Relaxed surfaces of Ni3In2Sb (P6/mmm)

Miller indices refer to the conventional cell with roughly a = 5.2 Å, c = 17.2 Å. A slab's termination, or an adsorbate's site, needn't be the most stable one. Unless it was free, the lattice is the bulk crystal's, which may come from another functional.

A (0001) slab with S added as an adsorbate (In16Ni24SSb8), relaxed in HSE06+D4 with the first 38 atoms held:
49
Lattice="5.2426 0 0 0 9.0805 0 0 0 31.5214" pbc="T T F"
Sb 0 5.91 5.915
Sb 2.621 7.711 5.915
Sb 0 0.101 7.806
Sb 2.621 4.44 7.806
Ni 2.621 0.07 8.008
Ni 0 4.47 8.008
Ni 1.311 6.81 7.963
Ni 3.932 6.81 7.963
Ni 1.311 2.27 8.138
Ni 3.932 2.27 8.138
In 2.621 1.494 10.237
In 0 3.046 10.237
In 0 6.063 10.154
In 2.621 7.558 10.154
In 0 0.004 12.346
In 2.621 4.536 12.346
Ni 0 4.567 12.344
Ni 1.311 6.81 12.329
Ni 3.932 6.81 12.329
Ni 2.621 9.054 12.344
Ni 1.311 2.27 12.366
Ni 3.932 2.27 12.366
In 2.621 1.511 14.512
In 0 3.029 14.512
In 0 6.051 14.51
In 2.621 7.57 14.51
Ni 2.621 0.027 16.678
Ni 1.311 2.27 16.693
Ni 3.932 2.27 16.693
Ni 0 4.514 16.678
In 2.621 4.544 16.676
Ni 1.311 6.81 16.655
Ni 3.932 6.81 16.655
In 0 9.077 16.676
In 0 6.034 18.784
In 2.621 7.587 18.784
In 2.621 1.522 18.867
In 0 3.018 18.867
Sb 2.621 4.562 20.698
Sb 0 0.017 20.866
Ni 2.623 9.056 20.943
Ni 1.316 6.816 20.963
Ni 3.924 6.813 20.963
Ni 1.314 2.311 21.054
Ni 3.928 2.314 21.054
Ni 0.002 4.587 21.115
S 5.242 6.193 22.535
Sb 2.622 1.334 23.005
Sb 0.001 3.08 23.105
